Relaxed crystal structures

Ta8Au2C7 (P-3m1), relaxed in r2SCAN:
{"group": "P-3m1", "cell": {"a": 3.15, "c": 24.528}, "sites": [["C", "1a", 0, 0, 0], ["Ta", "2d", "1/3", "2/3", 0.0533], ["C", "2d", "2/3", "1/3", 0.1054], ["Ta", "2c", 0, 0, 0.1567], ["C", "2d", "1/3", "2/3", 0.2104], ["Ta", "2d", "2/3", "1/3", 0.2642], ["C", "2c", 0, 0, 0.3169], ["Ta", "2d", "1/3", "2/3", 0.3641], ["Au", "2d", "2/3", "1/3", 0.4534]]}
